Relaxed point defects in Zr7N8 (P-1)

Each is one defect in a periodic cell, named by the atoms that it adds and removes. Nearby atoms may have rearranged, and its site needn't be the most stable one. Unless it was free, the lattice is the bulk crystal's, which may come from another functional.

One interstitial Be atom (BeN40Zr35), relaxed in r2SCAN with the lattice free:
76
Lattice="4.6532 -5.8583 6.1648 7.4459 0.3083 -6.1538 8.3162 5.1824 6.1644" pbc="T T T"
N 8.461 -0.553 -4.286
Zr 9.281 1.452 -3.829
Zr 9.34 -1.215 -2.32
N 4.562 0.815 -1.87
N 10.152 0.812 -1.87
Zr 11.134 2.821 -1.577
N 7.5 -0.694 -1.052
Zr 8.271 1.38 -0.817
N 10.242 -2.101 -0.389
Zr 5.57 -0.024 0.007
Zr 11.129 -0.018 -0.024
N 7.448 -3.471 0.408
N 13.014 -3.51 0.405
N 6.482 2.038 0.402
N 12.059 2.04 0.41
Zr 2.892 -1.437 0.82
Zr 8.458 -1.439 0.805
Zr 13.09 4.083 0.826
Zr 13.997 -1.463 0.854
N 10.189 -4.888 1.072
N 9.241 0.645 1.09
N 14.793 0.634 1.078
N 3.657 0.653 1.064
Zr 11.199 -2.981 1.562
Zr 5.608 -2.872 1.595
Zr 15.793 2.637 1.594
Zr 10.216 2.675 1.579
N 6.594 -0.873 1.89
N 11.96 -0.863 2.025
Zr 8.37 -4.35 2.328
Zr 7.38 1.172 2.314
Zr 12.989 1.16 2.327
N 3.693 -2.325 2.682
N 14.849 -2.347 2.699
N 8.298 3.217 2.658
N 13.876 3.188 2.699
N 9.402 -2.131 2.76
Be 10.607 -0.899 3.174
N 12.127 -3.6 3.489
N 6.562 -3.548 3.465
N 11.149 1.944 3.462
N 16.732 1.938 3.473
N 5.591 1.972 3.47
Zr 12.074 3.999 3.836
Zr 13.129 -1.568 3.858
Zr 7.409 -1.5 3.878
N 8.266 0.506 4.28
N 13.845 0.487 4.286
Zr 10.204 -3.119 4.618
Zr 4.62 -3.016 4.567
Zr 9.24 2.522 4.573
Zr 14.825 2.493 4.58
N 11.105 -0.975 4.863
N 5.603 -1.013 5.111
N 16.768 -1.027 5.104
N 10.238 4.502 5.09
Zr 7.32 -4.448 5.346
Zr 6.377 1.088 5.336
Zr 11.966 1.1 5.33
Zr 17.527 1.054 5.33
N 7.407 3.115 5.749
N 8.344 -2.413 5.777
N 13.955 -2.423 5.778
N 12.985 3.096 5.764
Zr 9.218 -0.335 6.184
Zr 14.853 -0.346 6.18
Zr 8.324 5.171 6.153
N 10.178 1.715 6.546
Zr 12.153 -1.782 6.963
N 12.914 0.303 7.206
Zr 9.282 -3.195 7.748
N 10.28 -1.199 8.009
N 15.865 -1.183 8.051
Zr 11.088 0.825 8.464
Zr 11.153 -1.848 9.988
N 11.958 0.168 10.437
